Relaxed structures from a DFT study of these cases:
- HfCl4 adsorbed on a full inhibitor layer of acetic acid (bound by AcOH → C2H3O2* + ½ H2; 6.8 per nm²) on bare Co(0001)
- the reaction [C2H3O2]* + HfCl4 → Cl* + [C2H3O2]HfCl3* at a full inhibitor layer of acetic acid (bound by AcOH → C2H3O2* + ½ H2; 6.8 per nm²) on bare Co(0001)
- the reaction HfCl4 → HfCl3* + Cl* at a full inhibitor layer of acetic acid (bound by AcOH → C2H3O2* + ½ H2; 6.8 per nm²) on bare Co(0001)
- HfCl4 adsorbed on a full inhibitor layer of acetic acid (bound by AcOH → C2H3O2* + ½ H2; 6.8 per nm²), less one molecule per cell, on bare Co(0001)
- the reaction [C2H3O2]* + HfCl4 → Cl* + [C2H3O2]HfCl3* at a full inhibitor layer of acetic acid (bound by AcOH → C2H3O2* + ½ H2; 6.8 per nm²), less one molecule per cell, on bare Co(0001)

They can include metastable forms and reference structures, such as a clean host or a free molecule. Learned potentials proposed many of the starting structures, and made any amorphous part.

A slab (C18Co112H27O18, net moment 202.6 μB), relaxed in r2SCAN+rVV10 with the first 56 atoms held:
175
Lattice="13.0347 0 0 -6.5174 11.2884 0 0 0 25" pbc="T T F"
Co 3.724 0.537 6
Co 10.242 0.537 6
Co -0.466 1.344 6
Co 6.052 1.344 6
Co 1.862 2.15 6
Co 8.38 2.15 6
Co 4.19 2.957 6
Co 10.707 2.957 6
Co 0 3.763 6
Co 6.517 3.763 6
Co 2.328 4.569 6
Co 8.845 4.569 6
Co -1.862 5.375 6
Co 4.655 5.375 6
Co 0.465 6.182 6
Co 6.983 6.182 6
Co -3.724 6.988 6
Co 2.793 6.988 6
Co -1.397 7.794 6
Co 5.121 7.794 6
Co 0.931 8.601 6
Co 7.448 8.601 6
Co -3.259 9.407 6
Co 3.259 9.407 6
Co -0.931 10.213 6
Co 5.586 10.213 6
Co -5.121 11.02 6
Co 1.397 11.02 6
Co 5.121 0.269 8.001
Co 11.638 0.269 8.001
Co 0.931 1.075 8.001
Co 7.448 1.075 8.001
Co 3.259 1.881 8.001
Co 9.776 1.881 8.001
Co -0.931 2.688 8.001
Co 5.586 2.688 8.001
Co 1.397 3.494 8.001
Co 7.914 3.494 8.001
Co 3.724 4.3 8.001
Co 10.242 4.3 8.001
Co -0.465 5.107 8.001
Co 6.052 5.107 8.001
Co 1.862 5.913 8.001
Co 8.38 5.913 8.001
Co -2.328 6.719 8.001
Co 4.19 6.719 8.001
Co 0 7.526 8.001
Co 6.517 7.526 8.001
Co -4.19 8.332 8.001
Co 2.328 8.332 8.001
Co -1.862 9.138 8.001
Co 4.655 9.138 8.001
Co 0.466 9.945 8.001
Co 6.983 9.945 8.001
Co -3.724 10.751 8.001
Co 2.793 10.751 8.001
Co -0.468 1.356 10.032
Co 1.878 2.168 10.032
Co 8.396 2.165 10.038
Co 0.47 6.201 10.041
Co 2.823 6.993 10.016
Co 0.93 8.618 10.047
Co 7.46 8.624 10.039
Co -3.233 9.436 10.046
Co 3.744 0.538 10.073
Co 10.24 0.543 10.076
Co 6.042 1.36 10.07
Co 4.221 2.978 10.062
Co 10.723 2.972 10.079
Co 0.01 3.753 10.095
Co 6.533 3.771 10.068
Co 2.342 4.553 10.065
Co 8.864 4.594 10.084
Co -1.846 5.376 10.05
Co 4.665 5.373 10.074
Co 7.01 6.184 10.064
Co -3.701 6.992 10.055
Co -1.383 7.828 10.076
Co 5.126 7.808 10.06
Co 3.285 9.439 10.061
Co -0.912 10.235 10.098
Co 5.598 10.198 10.107
Co -5.113 11.007 10.08
Co 1.412 11.008 10.07
Co 0.962 1.116 11.908
Co 7.443 1.061 11.895
Co 3.272 1.888 11.948
Co 1.91 5.959 11.904
Co 6.542 7.556 11.932
Co -4.18 8.345 11.928
Co 2.33 8.309 11.906
Co 11.646 0.292 11.979
Co 9.76 1.923 12.014
Co -0.947 2.626 12.031
Co 5.617 2.729 12.048
Co 7.938 3.508 11.988
Co 3.71 4.295 12.02
Co 10.288 4.342 12.017
Co -0.404 5.097 11.979
Co 6.076 5.145 12.001
Co -2.268 6.712 11.979
Co 4.24 6.725 12.014
Co 0.002 7.495 12.013
Co -1.912 9.181 12.025
Co 0.491 9.893 12.046
Co -3.731 10.771 12.028
Co 5.152 0.295 12.074
Co 1.411 3.564 12.106
Co 8.412 5.943 12.054
Co 4.601 9.1 12.051
Co 6.954 10.032 12.137
Co 2.787 10.787 12.068
O 7.581 8.307 13.609
O 2.091 1.818 13.654
O 8.774 2.614 13.749
O -1.09 6.977 13.746
O 0.517 4.429 13.755
O 5.239 5.997 13.765
O 6.012 10.925 13.792
O 5.313 0.481 14.05
O 5.78 2.671 14.036
O 10.184 4.322 14.037
O 3.638 4.465 14.048
O -2.04 8.977 14.018
O 0.756 9.609 14.01
O -3.995 10.951 14.049
O -0.749 2.618 14.073
O 8.274 6.247 14.11
O 4.719 9.13 14.093
O 2.558 10.935 14.059
C 2.251 0.804 14.447
C 9.394 3.473 14.485
C -0.139 3.611 14.508
C 4.474 5.265 14.503
C 7.885 7.372 14.456
C -1.536 7.941 14.479
C 5.329 10.121 14.534
C 5.588 1.569 14.622
C 1.672 10.23 14.617
C 2.074 1.091 15.905
C 7.749 7.739 15.899
C 9.094 3.418 15.951
C -0.154 3.948 15.966
C 4.631 5.444 15.982
C -1.454 7.741 15.961
C 5.297 10.461 15.993
H 11.38 0.17 16.091
H 1.02 1.317 16.078
C 5.734 1.544 16.122
H 8.032 3.636 16.083
H -0.724 4.873 16.074
H 6.696 7.939 16.106
H -4.729 8.661 16.078
C 1.715 10.077 16.114
H 2.649 1.979 16.172
H 4.43 6.488 16.234
H -2.114 6.915 16.239
H -0.435 7.457 16.228
H 9.273 2.406 16.32
H 0.862 4.143 16.311
H 5.668 5.235 16.253
H 2.199 9.123 16.342
H 6.794 1.413 16.358
H 6.316 10.504 16.379
H 2.377 0.238 16.508
H 5.181 0.709 16.547
H -0.622 3.159 16.55
H 9.694 4.139 16.5
H 3.956 4.79 16.53
H 8.109 6.938 16.541
H -1.748 8.647 16.486
H 0.704 10.046 16.517
H 5.408 2.489 16.556
H 4.709 9.739 16.555
H 2.291 10.877 16.575

A slab (C18Co112H27O18, net moment 202.4 μB), relaxed in r2SCAN+rVV10 with the first 56 atoms held:
175
Lattice="13.0347 0 0 -6.5174 11.2884 0 0 0 25" pbc="T T F"
Co 3.724 0.537 6
Co 10.242 0.537 6
Co -0.466 1.344 6
Co 6.052 1.344 6
Co 1.862 2.15 6
Co 8.38 2.15 6
Co 4.19 2.957 6
Co 10.707 2.957 6
Co 0 3.763 6
Co 6.517 3.763 6
Co 2.328 4.569 6
Co 8.845 4.569 6
Co -1.862 5.375 6
Co 4.655 5.375 6
Co 0.465 6.182 6
Co 6.983 6.182 6
Co -3.724 6.988 6
Co 2.793 6.988 6
Co -1.397 7.794 6
Co 5.121 7.794 6
Co 0.931 8.601 6
Co 7.448 8.601 6
Co -3.259 9.407 6
Co 3.259 9.407 6
Co -0.931 10.213 6
Co 5.586 10.213 6
Co -5.121 11.02 6
Co 1.397 11.02 6
Co 5.121 0.269 8.001
Co 11.638 0.269 8.001
Co 0.931 1.075 8.001
Co 7.448 1.075 8.001
Co 3.259 1.881 8.001
Co 9.776 1.881 8.001
Co -0.931 2.688 8.001
Co 5.586 2.688 8.001
Co 1.397 3.494 8.001
Co 7.914 3.494 8.001
Co 3.724 4.3 8.001
Co 10.242 4.3 8.001
Co -0.465 5.107 8.001
Co 6.052 5.107 8.001
Co 1.862 5.913 8.001
Co 8.38 5.913 8.001
Co -2.328 6.719 8.001
Co 4.19 6.719 8.001
Co 0 7.526 8.001
Co 6.517 7.526 8.001
Co -4.19 8.332 8.001
Co 2.328 8.332 8.001
Co -1.862 9.138 8.001
Co 4.655 9.138 8.001
Co 0.466 9.945 8.001
Co 6.983 9.945 8.001
Co -3.724 10.751 8.001
Co 2.793 10.751 8.001
Co -0.474 1.36 10.021
Co 1.893 2.163 10.035
Co 8.391 2.165 10.041
Co 2.347 4.566 10.041
Co -1.846 5.368 10.032
Co -3.717 6.998 10.034
Co 2.819 6.998 10.015
Co 7.456 8.624 10.046
Co 10.237 0.548 10.073
Co 3.735 0.552 10.109
Co 6.035 1.357 10.071
Co 4.212 2.964 10.086
Co 10.716 2.972 10.089
Co 0 3.76 10.069
Co 6.529 3.765 10.067
Co 8.861 4.592 10.085
Co 4.665 5.366 10.069
Co 0.469 6.202 10.051
Co 7.004 6.182 10.067
Co -1.361 7.833 10.062
Co 5.128 7.813 10.053
Co 0.928 8.618 10.057
Co -3.222 9.439 10.06
Co 3.283 9.441 10.059
Co -0.917 10.238 10.107
Co 5.598 10.203 10.105
Co -5.109 10.998 10.068
Co 1.411 11.008 10.069
Co 0.942 1.113 11.865
Co 7.437 1.063 11.894
Co 1.912 5.955 11.904
Co -2.308 6.716 11.878
Co 6.535 7.548 11.944
Co -4.183 8.34 11.934
Co 2.338 8.312 11.909
Co 11.641 0.289 11.976
Co 9.76 1.929 12.019
Co -0.929 2.622 12.031
Co 5.614 2.718 12.047
Co 7.941 3.508 12
Co 1.403 3.556 11.984
Co 3.701 4.296 12.02
Co 10.302 4.349 12.025
Co -0.415 5.109 11.998
Co 6.069 5.135 11.999
Co 8.401 5.929 12.045
Co 4.243 6.727 11.991
Co 0.007 7.487 12.047
Co 4.603 9.102 12.043
Co -3.727 10.768 12.043
Co 5.144 0.275 12.089
Co 3.205 1.902 12.052
Co -1.896 9.122 12.054
Co 0.498 9.909 12.058
Co 6.962 10.028 12.137
Co 2.796 10.797 12.061
O 7.575 8.283 13.604
O 0.606 4.399 13.687
O 5.284 6.013 13.741
O 8.782 2.648 13.761
O 5.995 10.91 13.78
O 2.683 1.806 13.981
O 5.78 2.663 14.019
O 10.248 4.31 14.04
O 3.64 4.53 14.031
O -0.353 7.213 13.981
O -2.052 8.677 13.982
O 0.744 9.783 14.022
O -4 10.859 14.01
O 2.632 10.978 14.048
O 5.318 0.472 14.062
O -0.641 2.589 14.066
O 8.297 6.228 14.092
O 4.719 9.103 14.076
C 7.923 7.357 14.446
C 9.452 3.47 14.496
C 0.019 3.562 14.477
C 4.484 5.321 14.484
C 5.325 10.095 14.523
C 2.499 0.697 14.569
C 5.574 1.571 14.62
C -1.233 7.91 14.561
C 1.695 10.35 14.618
C 0.178 3.84 15.936
C 7.856 7.738 15.888
C 2.184 0.759 16.038
C 9.213 3.38 15.971
C 4.614 5.538 15.959
H -4.608 8.658 16.024
C 5.308 10.412 15.985
H 11.44 0.138 16.105
H 1.117 0.972 16.137
C 5.684 1.587 16.122
H -0.205 4.844 16.131
C -1.357 7.767 16.053
H 6.815 7.947 16.146
C 1.725 10.228 16.119
H 8.17 3.643 16.161
H 1.243 3.844 16.172
H 4.444 6.596 16.173
H 9.36 2.349 16.298
H 5.637 5.301 16.26
H -2.017 6.919 16.258
H 6.743 1.597 16.389
H 2.188 9.269 16.367
H 6.328 10.398 16.37
H 2.733 1.571 16.513
H 5.231 2.495 16.521
H -0.349 3.105 16.54
H 9.872 4.052 16.514
H 3.905 4.924 16.509
H 8.244 6.943 16.521
H -0.384 7.561 16.496
H -1.798 8.664 16.484
H 4.689 9.706 16.534
H 0.712 10.225 16.515
H -4.113 11.098 16.524
H 5.22 0.703 16.555
H 2.317 11.024 16.567

A slab (C18Co112H27O18, net moment 202.2 μB), relaxed in r2SCAN+rVV10 with the first 56 atoms held:
175
Lattice="13.0347 0 0 -6.5174 11.2884 0 0 0 25" pbc="T T F"
Co 3.724 0.537 6
Co 10.242 0.537 6
Co -0.466 1.344 6
Co 6.052 1.344 6
Co 1.862 2.15 6
Co 8.38 2.15 6
Co 4.19 2.957 6
Co 10.707 2.957 6
Co 0 3.763 6
Co 6.517 3.763 6
Co 2.328 4.569 6
Co 8.845 4.569 6
Co -1.862 5.375 6
Co 4.655 5.375 6
Co 0.465 6.182 6
Co 6.983 6.182 6
Co -3.724 6.988 6
Co 2.793 6.988 6
Co -1.397 7.794 6
Co 5.121 7.794 6
Co 0.931 8.601 6
Co 7.448 8.601 6
Co -3.259 9.407 6
Co 3.259 9.407 6
Co -0.931 10.213 6
Co 5.586 10.213 6
Co -5.121 11.02 6
Co 1.397 11.02 6
Co 5.121 0.269 8.001
Co 11.638 0.269 8.001
Co 0.931 1.075 8.001
Co 7.448 1.075 8.001
Co 3.259 1.881 8.001
Co 9.776 1.881 8.001
Co -0.931 2.688 8.001
Co 5.586 2.688 8.001
Co 1.397 3.494 8.001
Co 7.914 3.494 8.001
Co 3.724 4.3 8.001
Co 10.242 4.3 8.001
Co -0.465 5.107 8.001
Co 6.052 5.107 8.001
Co 1.862 5.913 8.001
Co 8.38 5.913 8.001
Co -2.328 6.719 8.001
Co 4.19 6.719 8.001
Co 0 7.526 8.001
Co 6.517 7.526 8.001
Co -4.19 8.332 8.001
Co 2.328 8.332 8.001
Co -1.862 9.138 8.001
Co 4.655 9.138 8.001
Co 0.466 9.945 8.001
Co 6.983 9.945 8.001
Co -3.724 10.751 8.001
Co 2.793 10.751 8.001
Co 10.266 0.547 10.04
Co -0.475 1.356 10.032
Co 1.898 2.166 10.045
Co 10.719 2.991 10.038
Co 2.344 4.572 10.039
Co 0.466 6.202 10.049
Co -3.724 6.987 10.033
Co 2.814 6.998 10.023
Co 7.453 8.605 10.027
Co 3.283 9.422 10.049
Co -5.092 11.017 10.022
Co 3.748 0.547 10.118
Co 6.047 1.35 10.108
Co 8.368 2.173 10.054
Co 4.207 2.965 10.084
Co 0.01 3.794 10.06
Co 6.534 3.767 10.079
Co 8.859 4.582 10.106
Co -1.846 5.375 10.054
Co 4.663 5.363 10.078
Co 6.995 6.181 10.092
Co -1.366 7.825 10.069
Co 5.13 7.82 10.069
Co 0.933 8.619 10.053
Co -3.227 9.426 10.061
Co -0.919 10.236 10.108
Co 5.58 10.223 10.082
Co 1.396 11.027 10.07
Co 0.936 1.053 11.871
Co 9.837 1.912 11.887
Co 1.875 5.933 11.91
Co -2.327 6.715 11.897
Co -4.191 8.328 11.934
Co 2.355 8.326 11.918
Co 6.988 9.964 11.918
Co 7.521 1.095 12.006
Co -0.881 2.669 11.983
Co 5.583 2.714 12.036
Co 1.372 3.473 11.963
Co 3.64 4.301 12.029
Co 6.043 5.141 12.02
Co -0.44 5.156 12.029
Co 8.411 5.926 12.046
Co 4.223 6.749 11.985
Co 0.016 7.534 12.041
Co 6.524 7.543 12.012
Co 0.504 9.914 12.031
Co -3.736 10.751 12.031
Co 2.816 10.813 11.963
Co 5.17 0.268 12.113
Co 11.675 0.276 12.053
Co 3.233 1.873 12.064
Co 7.919 3.513 12.069
Co 10.283 4.284 12.058
Co -1.902 9.128 12.059
Co 4.622 9.164 12.074
O 7.559 8.265 13.644
O 0.234 2.825 13.692
O 5.262 6.001 13.74
O 8.62 0.48 13.756
O 11.866 0.132 14.038
O 2.843 1.757 14.018
O 5.553 2.7 13.983
O 8.092 3.441 14.041
O 10.271 3.94 14.004
O 3.538 4.61 14.036
O -0.238 4.975 14.015
O -0.148 7.539 13.979
O -2.053 8.709 13.993
O 0.865 9.936 14.01
O -4.119 10.851 13.974
O 5.36 0.475 14.091
O 8.44 6.26 14.082
O 4.645 9.291 14.071
C 0.007 3.842 14.456
C 4.426 5.355 14.486
C 8.037 7.375 14.457
C 1.552 10.857 14.482
C 2.513 0.671 14.568
C 5.459 1.62 14.617
C 9.189 3.675 14.605
C -1.098 8.104 14.57
C 5.057 10.344 14.633
C 0.089 3.609 15.929
C 8.09 7.77 15.896
C 2.179 0.696 16.034
C 4.577 5.569 15.959
H -4.4 8.713 15.962
C 1.78 10.893 15.962
H 1.093 0.778 16.122
C 5.499 1.72 16.118
C 9.252 3.626 16.107
C -1.133 8.016 16.07
C 5.262 10.311 16.125
H -0.466 2.705 16.184
H 1.137 3.442 16.186
H 4.531 6.64 16.167
H 2.435 10.058 16.221
H 8.757 0.539 16.272
H 5.567 5.214 16.255
H -1.641 7.087 16.345
H 7.072 7.941 16.252
H 6.332 10.204 16.314
H 6.519 1.975 16.417
H 4.849 2.532 16.443
H 9.798 2.729 16.411
H 2.631 1.554 16.526
H 8.254 3.608 16.538
H -0.293 4.469 16.473
H 9.81 4.488 16.474
H 3.805 5.041 16.513
H 8.572 7.001 16.494
H -0.118 7.977 16.463
H -1.684 8.855 16.491
H 0.832 10.737 16.476
H -4.022 11.058 16.512
H 5.206 0.783 16.587
H 4.743 9.467 16.575
H 4.936 11.248 16.578

A slab (C18Cl4Co112H27HfO18, net moment 202.4 μB), relaxed in r2SCAN+rVV10 with the first 56 atoms held:
180
Lattice="13.0347 0 0 -6.5174 11.2884 0 0 0 27.5" pbc="T T F"
Co 3.724 0.537 6
Co 10.242 0.537 6
Co -0.466 1.344 6
Co 6.052 1.344 6
Co 1.862 2.15 6
Co 8.38 2.15 6
Co 4.19 2.957 6
Co 10.707 2.957 6
Co 0 3.763 6
Co 6.517 3.763 6
Co 2.328 4.569 6
Co 8.845 4.569 6
Co -1.862 5.375 6
Co 4.655 5.375 6
Co 0.465 6.182 6
Co 6.983 6.182 6
Co -3.724 6.988 6
Co 2.793 6.988 6
Co -1.397 7.794 6
Co 5.121 7.794 6
Co 0.931 8.601 6
Co 7.448 8.601 6
Co -3.259 9.407 6
Co 3.259 9.407 6
Co -0.931 10.213 6
Co 5.586 10.213 6
Co -5.121 11.02 6
Co 1.397 11.02 6
Co 5.121 0.269 8.001
Co 11.638 0.269 8.001
Co 0.931 1.075 8.001
Co 7.448 1.075 8.001
Co 3.259 1.881 8.001
Co 9.776 1.881 8.001
Co -0.931 2.688 8.001
Co 5.586 2.688 8.001
Co 1.397 3.494 8.001
Co 7.914 3.494 8.001
Co 3.724 4.3 8.001
Co 10.242 4.3 8.001
Co -0.465 5.107 8.001
Co 6.052 5.107 8.001
Co 1.862 5.913 8.001
Co 8.38 5.913 8.001
Co -2.328 6.719 8.001
Co 4.19 6.719 8.001
Co 0 7.526 8.001
Co 6.517 7.526 8.001
Co -4.19 8.332 8.001
Co 2.328 8.332 8.001
Co -1.862 9.138 8.001
Co 4.655 9.138 8.001
Co 0.466 9.945 8.001
Co 6.983 9.945 8.001
Co -3.724 10.751 8.001
Co 2.793 10.751 8.001
Co -0.47 1.34 10.047
Co 8.398 2.158 10.032
Co 0.014 3.784 10.043
Co -1.855 5.378 10.03
Co 0.488 6.196 10.042
Co 7.01 6.171 10.037
Co -1.38 7.822 10.043
Co 7.474 8.623 10.042
Co -5.104 11.03 10.021
Co 10.25 0.538 10.082
Co 3.748 0.562 10.09
Co 6.037 1.353 10.075
Co 1.887 2.171 10.07
Co 4.202 2.97 10.088
Co 10.713 2.969 10.065
Co 6.53 3.758 10.051
Co 2.35 4.582 10.062
Co 8.87 4.59 10.085
Co 4.654 5.372 10.089
Co -3.73 7.004 10.067
Co 2.805 6.995 10.069
Co 5.108 7.799 10.05
Co 0.944 8.628 10.064
Co -3.238 9.403 10.066
Co 3.28 9.424 10.066
Co -0.924 10.232 10.113
Co 5.586 10.229 10.08
Co 1.407 11.008 10.069
Co 0.93 1.084 11.937
Co 7.455 1.073 11.892
Co -0.909 2.67 11.943
Co -0.444 5.154 11.945
Co -2.316 6.725 11.91
Co -0.008 7.536 11.95
Co 6.532 7.544 11.878
Co 3.242 1.902 12.048
Co 9.791 1.925 12.018
Co 5.633 2.72 12.032
Co 1.356 3.514 11.994
Co 7.95 3.497 11.973
Co 10.312 4.332 12.032
Co 6.089 5.122 11.965
Co 1.855 5.94 12.001
Co -4.218 8.308 12.045
Co 2.345 8.322 11.966
Co 4.685 9.141 12.02
Co 6.985 9.936 11.956
Co -3.655 10.743 11.961
Co 2.798 10.76 12.036
Co 5.145 0.295 12.108
Co 11.634 0.29 12.063
Co 3.667 4.271 12.06
Co 8.388 5.91 12.056
Co 4.247 6.725 12.07
Co -1.875 9.104 12.051
Co 0.483 9.935 12.073
O -4.883 11.178 13.528
O 8.771 2.564 13.725
O 0.324 2.875 13.676
O 5.328 5.991 13.656
O 11.844 0.081 14.04
O 5.872 2.674 13.984
O 10.271 4.181 14.041
O 8.246 6.039 14.04
O -4.669 8.27 13.982
O -2.033 9.131 13.991
O 4.986 9.158 13.959
O 2.641 10.949 13.982
O 5.227 0.54 14.093
O 2.825 1.697 14.058
O 3.806 4.418 14.065
Cl 2.265 7.068 14.103
O 0.641 9.976 14.051
C 2.164 0.708 14.401
C 9.381 3.423 14.475
C 4.671 5.208 14.469
C 5.469 1.657 14.622
C -0.113 3.575 14.642
O -0.038 4.844 14.596
C 8.27 7.169 14.6
C 5.135 10.247 14.588
C 1.586 10.608 14.591
O -0.679 7.574 14.813
C -1.443 8.607 14.946
H 11.813 1.973 15.434
C 1.915 0.367 15.828
C -0.697 2.855 15.803
H 7.795 0.876 15.944
C 8.968 3.481 15.908
H 7.881 3.57 15.941
C 5.046 5.336 15.902
H 0.839 0.313 15.988
H 6.098 5.053 15.984
Hf 0.52 6.341 15.979
H -4.199 10.657 16.011
C 1.449 11.088 16.003
C 5.222 1.846 16.092
C 8.231 7.211 16.101
C 5.101 10.146 16.086
H 4.288 2.407 16.18
H 4.954 6.384 16.198
H -1.911 10.238 16.187
C -1.688 9.182 16.305
H 0.131 2.531 16.437
H 9.24 2.548 16.406
H -1.33 3.511 16.391
H 9.438 4.321 16.412
H 4.241 9.543 16.382
H 5.994 9.617 16.426
H 2.365 1.097 16.496
H 6.009 2.446 16.545
H 4.427 4.715 16.536
H 7.435 6.577 16.482
H -3.86 6.813 16.483
H 8.098 8.23 16.457
H 0.619 10.615 16.515
H 5.129 0.899 16.616
H 2.371 10.927 16.558
H 5.057 11.126 16.558
H -2.549 8.681 16.75
Cl 1.89 4.609 16.948
H -0.842 9.026 16.971
Cl 1.619 8.023 17.268
Cl -1.322 5.989 17.444

A slab (C18Cl4Co112H27HfO18, net moment 202.3 μB), relaxed in r2SCAN+rVV10 with the first 56 atoms held:
180
Lattice="13.0347 0 0 -6.5174 11.2884 0 0 0 27.5" pbc="T T F"
Co 3.724 0.537 6
Co 10.242 0.537 6
Co -0.466 1.344 6
Co 6.052 1.344 6
Co 1.862 2.15 6
Co 8.38 2.15 6
Co 4.19 2.957 6
Co 10.707 2.957 6
Co 0 3.763 6
Co 6.517 3.763 6
Co 2.328 4.569 6
Co 8.845 4.569 6
Co -1.862 5.375 6
Co 4.655 5.375 6
Co 0.465 6.182 6
Co 6.983 6.182 6
Co -3.724 6.988 6
Co 2.793 6.988 6
Co -1.397 7.794 6
Co 5.121 7.794 6
Co 0.931 8.601 6
Co 7.448 8.601 6
Co -3.259 9.407 6
Co 3.259 9.407 6
Co -0.931 10.213 6
Co 5.586 10.213 6
Co -5.121 11.02 6
Co 1.397 11.02 6
Co 5.121 0.269 8.001
Co 11.638 0.269 8.001
Co 0.931 1.075 8.001
Co 7.448 1.075 8.001
Co 3.259 1.881 8.001
Co 9.776 1.881 8.001
Co -0.931 2.688 8.001
Co 5.586 2.688 8.001
Co 1.397 3.494 8.001
Co 7.914 3.494 8.001
Co 3.724 4.3 8.001
Co 10.242 4.3 8.001
Co -0.465 5.107 8.001
Co 6.052 5.107 8.001
Co 1.862 5.913 8.001
Co 8.38 5.913 8.001
Co -2.328 6.719 8.001
Co 4.19 6.719 8.001
Co 0 7.526 8.001
Co 6.517 7.526 8.001
Co -4.19 8.332 8.001
Co 2.328 8.332 8.001
Co -1.862 9.138 8.001
Co 4.655 9.138 8.001
Co 0.466 9.945 8.001
Co 6.983 9.945 8.001
Co -3.724 10.751 8.001
Co 2.793 10.751 8.001
Co -0.476 1.343 10.033
Co 8.395 2.158 10.036
Co 0.019 3.767 10.032
Co -1.864 5.381 10.026
Co 0.491 6.203 10.03
Co 7.459 8.605 10.03
Co -5.088 11.023 10.02
Co 10.247 0.543 10.09
Co 3.739 0.551 10.125
Co 6.033 1.352 10.076
Co 1.898 2.181 10.058
Co 4.206 2.965 10.091
Co 10.715 2.97 10.069
Co 6.524 3.763 10.063
Co 2.345 4.579 10.057
Co 8.862 4.584 10.081
Co 4.65 5.379 10.114
Co 7.002 6.177 10.067
Co -3.717 6.998 10.062
Co 2.825 6.995 10.067
Co -1.374 7.811 10.053
Co 5.116 7.798 10.092
Co 0.937 8.621 10.062
Co -3.246 9.42 10.055
Co 3.281 9.431 10.061
Co -0.917 10.236 10.091
Co 5.576 10.225 10.061
Co 1.411 11.008 10.064
Co 0.935 1.067 11.866
Co 7.449 1.071 11.893
Co -0.448 5.133 11.881
Co -2.326 6.722 11.943
Co 2.349 8.361 11.94
Co 6.987 9.978 11.893
Co 9.788 1.933 12.022
Co -0.906 2.668 11.962
Co 5.625 2.706 12.043
Co 1.348 3.525 12.011
Co 7.951 3.494 11.982
Co 3.668 4.25 12.043
Co 10.325 4.333 12.028
Co 6.075 5.119 11.996
Co 1.844 5.919 11.988
Co 8.406 5.9 12.037
Co 0.022 7.515 12.006
Co 6.555 7.551 11.964
Co -4.203 8.315 11.988
Co -1.892 9.171 12.011
Co 4.679 9.158 12.034
Co 0.491 9.937 12.038
Co -3.733 10.724 12.046
Co 5.137 0.271 12.104
Co 11.663 0.294 12.059
Co 3.209 1.872 12.075
Co 2.795 10.789 12.05
Co 4.257 6.728 12.157
O -1.27 7.925 13.559
O 8.815 2.608 13.739
O 0.25 3.019 13.711
O 7.662 8.169 13.702
O 5.395 5.818 13.78
Cl 2.484 7.133 13.885
O 11.974 0.065 14.02
O 2.774 1.736 14.017
O 5.869 2.629 14.007
O 3.733 4.353 14.041
O 4.864 9.194 13.997
O 0.643 9.843 14.015
O -4.133 10.822 13.985
O 2.574 10.96 14.015
O 5.269 0.48 14.095
O 10.335 4.21 14.06
O 8.306 6.067 14.073
C 9.42 3.473 14.483
C 4.608 5.094 14.517
C 7.887 7.165 14.485
C 2.474 0.648 14.579
C 5.535 1.588 14.638
C 5.16 10.262 14.595
C 1.576 10.454 14.603
C -0.004 3.516 14.835
C -1.19 8.008 14.827
O 0.412 4.691 15.129
H -3.055 8.995 15.058
H 11.733 1.919 15.341
H -1.642 9.957 15.368
O -0.356 7.306 15.467
C -2.074 8.961 15.534
C -0.761 2.721 15.839
C 8.947 3.567 15.898
H 7.88 3.795 15.864
C 7.613 7.39 15.937
C 4.768 5.235 15.993
C 2.18 0.655 16.052
C 5.418 1.706 16.132
H 6.537 7.533 16.053
C 5.195 10.217 16.098
C 1.49 10.644 16.088
H 1.163 0.291 16.201
H 7.894 0.424 16.284
H 4.515 2.282 16.346
H 5.801 5.012 16.268
H 4.567 6.272 16.269
H 8.1 8.308 16.267
H 9.067 2.602 16.394
H -1.416 3.366 16.422
H 9.479 4.345 16.441
H 6.22 10.015 16.419
H 2.281 1.65 16.478
H -0.036 2.291 16.533
H 6.262 2.261 16.539
H 4.08 4.586 16.528
H 7.945 6.547 16.538
H 4.562 9.41 16.464
H 0.652 10.099 16.513
H 4.888 11.17 16.524
H 5.343 0.732 16.61
H -2.132 8.732 16.596
H 2.413 10.317 16.564
H -3.666 11.25 16.562
Hf 0.542 5.953 16.716
Cl 2.143 7.542 17.406
Cl 1.64 4.176 17.892
Cl -1.386 5.931 18.047
